Relaxed crystal structures

Ce3Si (Pm-3m), relaxed in PBE:
{"group": "Pm-3m", "cell": {"a": 4.584}, "sites": [["Ce", "3c", 0, 0.5, 0.5], ["Si", "1a", 0, 0, 0]]}
